Relaxed structures: MgYPd5P2

In MgYPd5P2, a fraction x of the P atoms was replaced by As. Every composition used one cell of 9 atoms with 2 of these sites, and the atoms and the lattice relaxed.

MgYPd5P2 (P4/mmm), relaxed in PBEsol (VASP):
{"group": "P4/mmm", "cell": {"a": 4.052, "c": 8.475}, "sites": [["Mg", "1b", 0, 0, 0.5], ["P", "2h", 0.5, 0.5, 0.1303], ["Pd", "1d", 0.5, 0.5, 0.5], ["Pd", "4i", 0, 0.5, 0.2715], ["Y", "1a", 0, 0, 0]]}

MgYPd5P2 (P4/mmm), relaxed in LAK (VASP):
{"group": "P4/mmm", "cell": {"a": 4.152, "c": 8.674}, "sites": [["Mg", "1b", 0, 0, 0.5], ["P", "2h", 0.5, 0.5, 0.1267], ["Pd", "1d", 0.5, 0.5, 0.5], ["Pd", "4i", 0, 0.5, 0.2685], ["Y", "1a", 0, 0, 0]]}

MgYPd5P2 (P4/mmm), relaxed in mBEEF (VASP):
{"group": "P4/mmm", "cell": {"a": 4.074, "c": 8.434}, "sites": [["Mg", "1b", 0, 0, 0.5], ["P", "2h", 0.5, 0.5, 0.1306], ["Pd", "1d", 0.5, 0.5, 0.5], ["Pd", "4i", 0, 0.5, 0.2708], ["Y", "1a", 0, 0, 0]]}

MgYPd5P2 (P4/mmm), relaxed in WC (SIESTA):
{"group": "P4/mmm", "cell": {"a": 4.072, "c": 8.479}, "sites": [["Mg", "1b", 0, 0, 0.5], ["P", "2h", 0.5, 0.5, 0.1299], ["Pd", "1d", 0.5, 0.5, 0.5], ["Pd", "4i", 0, 0.5, 0.2724], ["Y", "1a", 0, 0, 0]]}

MgYPd5AsP (P4mm), relaxed in PBEsol (VASP):
{"group": "P4mm", "cell": {"a": 4.109, "c": 8.54}, "sites": [["As", "1b", 0.5, 0.5, 0.1278], ["Mg", "1a", 0, 0, 0.5008], ["P", "1b", 0.5, 0.5, 0.8543], ["Pd", "1b", 0.5, 0.5, 0.5036], ["Pd", "2c", 0, 0.5, 0.2822], ["Pd", "2c", 0, 0.5, 0.7256], ["Y", "1a", 0, 0, 0.9979]]}

MgYPd5AsP (P4mm), relaxed in LAK (VASP):
{"group": "P4mm", "cell": {"a": 4.21, "c": 8.752}, "sites": [["As", "1b", 0.5, 0.5, 0.1249], ["Mg", "1a", 0, 0, 0.5001], ["P", "1b", 0.5, 0.5, 0.8581], ["Pd", "1b", 0.5, 0.5, 0.5041], ["Pd", "2c", 0, 0.5, 0.2793], ["Pd", "2c", 0, 0.5, 0.7287], ["Y", "1a", 0, 0, 0.997]]}

MgYPd5AsP (P4mm), relaxed in mBEEF (VASP):
{"group": "P4mm", "cell": {"a": 4.141, "c": 8.458}, "sites": [["As", "1b", 0.5, 0.5, 0.1315], ["Mg", "1a", 0, 0, 0.5006], ["P", "1b", 0.5, 0.5, 0.8542], ["Pd", "1b", 0.5, 0.5, 0.5037], ["Pd", "2c", 0, 0.5, 0.28], ["Pd", "2c", 0, 0.5, 0.7264], ["Y", "1a", 0, 0, 0.9973]]}

MgYPd5AsP (P4mm), relaxed in WC (SIESTA):
{"group": "P4mm", "cell": {"a": 4.136, "c": 8.535}, "sites": [["As", "1b", 0.5, 0.5, 0.1268], ["Mg", "1a", 0, 0, 0.5007], ["P", "1b", 0.5, 0.5, 0.8533], ["Pd", "1b", 0.5, 0.5, 0.5036], ["Pd", "2c", 0, 0.5, 0.2842], ["Pd", "2c", 0, 0.5, 0.7245], ["Y", "1a", 0, 0, 0.9981]]}

MgYPd5As2 (P4/mmm), relaxed in PBEsol (VASP):
{"group": "P4/mmm", "cell": {"a": 4.158, "c": 8.635}, "sites": [["As", "2h", 0.5, 0.5, 0.1409], ["Mg", "1b", 0, 0, 0.5], ["Pd", "1d", 0.5, 0.5, 0.5], ["Pd", "4i", 0, 0.5, 0.2851], ["Y", "1a", 0, 0, 0]]}
